Relaxed point defects in BeP2 (C2/c)

Each is one defect in a periodic cell, named by the atoms that it adds and removes. Nearby atoms may have rearranged, and its site needn't be the most stable one. Unless it was free, the lattice is the bulk crystal's, which may come from another functional.

Fe in place of one P atom (Be24FeP47, charge -3, atomic moments summing to 2.4 μB), loosely relaxed in r2SCAN:
72
Lattice="0 10.0401 0 -7.535 0 -7.5187 -7.5261 5.0201 7.5156" pbc="T T T"
Fe -8.187 5.643 -5.665
P -5.687 3.149 -5.621
P -8.16 10.71 -5.639
Be -9.422 1.87 -4.358
Be -4.417 6.922 -4.361
P -6.902 9.388 -4.411
Be -6.863 4.346 -4.314
P -9.468 6.914 -4.327
P -8.176 3.148 -3.212
Be -10.72 5.662 -3.207
P -5.678 5.682 -3.186
Be -8.166 8.153 -3.21
P -10.634 10.678 -3.153
Be -5.669 10.654 -3.218
P -6.881 1.889 -1.904
P -1.901 1.876 -1.873
P -4.392 4.381 -1.885
P -9.414 4.46 -1.913
P -11.912 6.904 -1.889
P -6.954 6.908 -1.89
P -9.391 9.367 -1.88
P -4.389 9.463 -1.888
P -11.934 11.904 -1.89
Be -5.665 3.148 -0.592
P -0.613 3.137 -0.572
Be -8.141 5.631 -0.569
P -13.207 5.676 -0.619
P -3.115 5.661 -0.588
P -5.633 8.137 -0.609
Be -0.617 8.143 -0.552
Be -10.673 8.16 -0.584
Be -13.123 10.677 -0.559
P -8.164 10.685 -0.613
P -10.637 13.186 -0.617
Be -3.122 10.651 -0.549
Be -1.944 4.303 0.529
Be -11.904 4.453 0.536
Be -6.913 9.423 0.54
P -4.434 1.874 0.602
P -6.89 4.386 0.617
Be -14.42 6.9 0.587
P -9.41 6.906 0.59
Be -4.362 6.912 0.584
P -11.887 9.398 0.619
P -1.881 9.385 0.64
P -14.36 11.931 0.584
Be -9.39 11.925 0.567
P -13.086 13.235 1.822
P -3.099 3.13 1.861
P -10.64 5.595 1.867
P -5.642 5.7 1.876
P -8.114 8.162 1.856
P -3.214 8.191 1.926
P -5.677 10.607 1.883
P -10.659 10.72 1.871
P -8.193 13.181 1.888
P -4.405 4.373 3.126
P -11.888 6.9 3.147
P -9.419 9.4 3.136
Be -9.387 4.398 3.195
Be -6.917 6.898 3.181
Be -4.4 9.455 3.204
P -6.889 11.923 3.166
Be -10.652 8.164 4.345
Be -8.166 10.648 4.329
Be -5.623 13.177 4.335
P -8.14 5.644 4.367
P -5.673 8.165 4.363
P -10.674 13.165 4.354
P -6.908 4.338 5.635
P -9.359 11.925 5.638
P -6.893 9.475 5.663

Fe in place of one P atom (Be24FeP47, charge -1, atomic moments summing to 2.1 μB), loosely relaxed in r2SCAN:
72
Lattice="0 10.0401 0 -7.535 0 -7.5187 -7.5261 5.0201 7.5156" pbc="T T T"
P -8.159 5.606 -5.662
P -5.694 3.13 -5.602
P -8.163 10.709 -5.619
P -9.403 6.893 -4.376
P -6.921 9.401 -4.368
Be -9.419 1.866 -4.294
Be -6.894 4.442 -4.325
Be -4.407 6.89 -4.334
P -8.135 3.163 -3.171
Be -10.677 5.612 -3.2
Be -8.178 8.153 -3.175
Be -5.659 10.679 -3.195
P -5.634 5.675 -3.116
P -10.677 10.641 -3.129
P -6.725 2.022 -1.884
P -9.392 4.421 -1.887
P -4.359 4.388 -1.871
P -11.92 6.858 -1.901
P -6.955 6.906 -1.866
P -9.551 9.222 -1.851
P -4.4 9.47 -1.883
P -11.94 11.905 -1.861
P -1.923 1.875 -1.846
Fe -8.204 10.717 -0.989
P -0.609 3.123 -0.595
Be -5.592 3.222 -0.562
P -13.195 5.612 -0.635
P -3.136 5.705 -0.635
Be -10.767 8.082 -0.566
P -5.697 8.209 -0.609
Be -0.65 8.175 -0.571
P -10.569 13.09 -0.614
Be -8.143 5.623 -0.549
Be -13.156 10.648 -0.54
Be -3.135 10.647 -0.535
Be -11.895 4.364 0.54
Be -1.896 4.417 0.546
Be -7.022 9.526 0.509
P -4.405 1.901 0.608
P -6.879 4.388 0.643
Be -14.408 6.872 0.585
P -9.432 6.896 0.591
Be -4.404 6.93 0.567
P -11.919 9.379 0.644
P -1.877 9.399 0.648
Be -9.317 11.84 0.617
P -14.445 11.94 0.592
P -8.124 8.166 1.838
P -3.083 3.125 1.875
P -10.654 5.591 1.872
P -5.643 5.699 1.893
P -3.187 8.158 1.906
P -5.681 10.628 1.854
P -10.651 10.691 1.882
P -13.141 13.177 1.868
P -8.177 13.166 1.908
P -4.392 4.37 3.127
P -9.416 9.377 3.133
Be -9.393 4.411 3.203
P -11.895 6.892 3.152
Be -6.93 6.902 3.18
Be -4.41 9.439 3.186
P -6.867 11.924 3.167
Be -10.647 8.158 4.345
Be -8.164 10.644 4.311
Be -5.612 13.177 4.349
P -8.15 5.662 4.398
P -5.672 8.145 4.368
P -10.682 13.181 4.363
P -6.916 4.329 5.633
P -6.896 9.456 5.645
P -9.354 11.943 5.612

Fe in place of one P atom (Be24FeP47, charge +1, atomic moments summing to 3.5 μB), loosely relaxed in r2SCAN:
72
Lattice="0 10.0401 0 -7.535 0 -7.5187 -7.5261 5.0201 7.5156" pbc="T T T"
P -6.939 6.921 -6.906
P -5.711 3.141 -5.606
P -8.18 5.613 -5.641
P -8.175 10.72 -5.62
P -9.434 6.903 -4.372
P -6.928 9.411 -4.371
Be -9.432 1.874 -4.309
Be -6.916 4.421 -4.311
Be -4.421 6.898 -4.337
Be -10.701 5.627 -3.197
Be -8.216 8.144 -3.19
Be -5.634 10.713 -3.22
P -8.165 3.135 -3.147
P -5.637 5.655 -3.136
P -10.66 10.683 -3.101
P -9.406 4.436 -1.887
P -4.38 4.382 -1.868
P -11.918 6.883 -1.895
P -6.969 6.877 -1.892
P -4.356 9.48 -1.915
P -11.97 11.92 -1.854
P -1.929 1.892 -1.844
P -6.825 2.001 -1.849
P -9.535 9.34 -1.807
Fe -7.34 9.847 -1.575
P -5.692 8.212 -0.671
P -0.63 3.146 -0.586
Be -5.62 3.199 -0.567
P -13.209 5.645 -0.633
P -3.175 5.724 -0.635
Be -10.75 8.114 -0.571
Be -0.657 8.178 -0.564
P -10.63 13.148 -0.631
Be -8.164 5.623 -0.539
Be -13.179 10.658 -0.534
Be -3.122 10.665 -0.528
P -4.405 1.908 0.605
Be -11.936 4.405 0.551
P -6.881 4.398 0.631
Be -1.92 4.438 0.554
Be -14.426 6.894 0.581
P -9.448 6.904 0.591
Be -4.404 6.932 0.623
P -11.938 9.385 0.633
P -1.88 9.405 0.649
Be -6.902 9.413 0.697
Be -9.499 12.021 0.714
P -3.099 3.145 1.875
P -10.675 5.606 1.876
P -5.661 5.704 1.904
P -8.148 8.143 1.869
P -3.199 8.19 1.921
P -10.669 10.68 1.877
P -5.652 10.661 1.895
P -13.147 13.175 1.869
P -8.167 13.184 1.903
P -4.405 4.381 3.133
P -11.899 6.926 3.149
P -9.421 9.395 3.138
Be -9.399 4.438 3.2
Be -6.927 6.899 3.207
Be -4.389 9.45 3.234
P -6.892 11.934 3.18
Be -8.174 10.647 4.328
P -10.667 13.173 4.338
P -8.157 5.671 4.409
Be -10.649 8.17 4.352
P -5.674 8.162 4.376
Be -5.634 13.199 4.351
P -6.924 4.343 5.647
P -9.37 11.946 5.62
P -6.907 9.463 5.652

Fe in place of one P atom (Be24FeP47, charge -2, atomic moments summing to 2.7 μB), loosely relaxed in r2SCAN:
72
Lattice="0 10.0401 0 -7.535 0 -7.5187 -7.5261 5.0201 7.5156" pbc="T T T"
P -5.691 3.14 -5.628
Fe -8.184 5.656 -5.627
P -8.159 10.701 -5.643
Be -9.418 1.865 -4.353
Be -4.424 6.923 -4.359
P -6.902 9.387 -4.406
Be -6.851 4.329 -4.302
P -9.48 6.931 -4.32
P -8.163 3.133 -3.187
Be -10.719 5.653 -3.205
P -5.678 5.679 -3.178
Be -8.167 8.163 -3.202
Be -5.664 10.652 -3.218
P -10.638 10.682 -3.138
P -6.869 1.882 -1.895
P -1.908 1.882 -1.873
P -9.409 4.448 -1.915
P -4.397 4.38 -1.895
P -11.908 6.902 -1.892
P -6.956 6.912 -1.89
P -9.402 9.371 -1.876
P -4.387 9.459 -1.886
P -11.936 11.921 -1.881
P -0.615 3.135 -0.584
Be -5.659 3.151 -0.588
Be -8.141 5.627 -0.57
P -13.204 5.675 -0.622
P -3.114 5.668 -0.599
P -5.632 8.141 -0.615
Be -0.615 8.144 -0.558
Be -10.68 8.156 -0.581
Be -13.127 10.671 -0.565
P -8.167 10.683 -0.62
P -10.639 13.184 -0.621
Be -3.121 10.655 -0.55
Be -1.928 4.328 0.525
Be -11.909 4.449 0.535
Be -6.911 9.425 0.542
P -4.421 1.881 0.611
P -6.89 4.382 0.626
Be -14.424 6.896 0.579
P -9.412 6.905 0.595
Be -4.357 6.915 0.58
P -11.899 9.392 0.622
P -1.876 9.39 0.634
P -14.377 11.91 0.59
Be -9.395 11.919 0.568
P -13.096 13.229 1.819
P -3.085 3.134 1.854
P -10.642 5.598 1.865
P -5.635 5.693 1.873
P -8.107 8.156 1.855
P -3.213 8.206 1.918
P -5.674 10.613 1.882
P -10.667 10.713 1.875
P -8.204 13.182 1.893
P -4.398 4.37 3.117
P -11.89 6.905 3.136
P -9.411 9.398 3.118
Be -9.393 4.399 3.201
Be -6.912 6.893 3.181
Be -4.402 9.459 3.207
P -6.898 11.931 3.15
Be -10.648 8.169 4.333
Be -8.166 10.647 4.319
Be -5.628 13.184 4.328
P -8.143 5.648 4.374
P -5.671 8.163 4.365
P -10.678 13.16 4.362
P -6.902 4.346 5.635
P -9.353 11.926 5.632
P -6.894 9.469 5.657

Fe in place of one P atom (Be24FeP47, atomic moments summing to 2.9 μB), loosely relaxed in r2SCAN:
72
Lattice="0 10.0401 0 -7.535 0 -7.5187 -7.5261 5.0201 7.5156" pbc="T T T"
P -5.688 3.149 -5.638
Fe -8.146 5.701 -5.607
P -8.154 10.7 -5.638
P -4.382 1.888 -4.363
P -6.914 9.368 -4.408
Be -9.418 1.864 -4.347
P -9.519 6.908 -4.285
Be -4.403 6.91 -4.347
Be -6.804 4.317 -4.232
P -8.181 3.133 -3.16
Be -10.748 5.621 -3.161
Be -8.157 8.153 -3.185
Be -5.668 10.634 -3.221
P -5.642 5.691 -3.133
P -10.636 10.68 -3.139
P -6.861 1.873 -1.903
P -1.917 1.887 -1.85
P -9.418 4.444 -1.881
P -4.388 4.364 -1.877
P -11.908 6.903 -1.874
P -6.952 6.91 -1.86
P -9.407 9.373 -1.875
P -4.387 9.461 -1.88
P -11.932 11.923 -1.89
Be -5.665 3.146 -0.58
Be -8.145 5.623 -0.551
P -13.203 5.663 -0.619
P -3.135 5.692 -0.625
Be -10.676 8.16 -0.577
P -5.634 8.153 -0.609
Be -0.632 8.159 -0.583
Be -13.098 10.641 -0.608
P -8.165 10.687 -0.631
P -10.646 13.169 -0.608
Be -3.117 10.643 -0.536
Be -1.959 4.334 0.49
Be -11.919 4.427 0.543
Be -6.911 9.434 0.546
P -14.349 11.916 0.525
P -4.409 1.885 0.607
P -6.893 4.375 0.632
Be -14.419 6.889 0.58
P -9.418 6.907 0.6
Be -4.379 6.91 0.58
P -11.886 9.399 0.625
P -1.865 9.378 0.646
Be -9.391 11.918 0.577
P -13.118 13.181 1.834
P -3.1 3.136 1.871
P -10.659 5.613 1.877
P -5.645 5.688 1.874
P -8.112 8.158 1.853
P -3.197 8.168 1.909
P -5.655 10.626 1.883
P -10.657 10.711 1.881
P -8.2 13.185 1.902
P -4.418 4.372 3.125
P -9.414 9.393 3.12
Be -9.396 4.424 3.214
Be -6.915 6.896 3.177
Be -4.383 9.445 3.214
P -6.894 11.928 3.154
Be -10.646 8.17 4.335
Be -8.167 10.642 4.307
Be -5.634 13.179 4.333
P -8.142 5.672 4.394
P -5.659 8.148 4.36
P -10.678 13.178 4.36
P -6.902 4.356 5.637
P -6.88 9.466 5.626
P -9.356 11.932 5.611
P -8.113 8.157 6.912
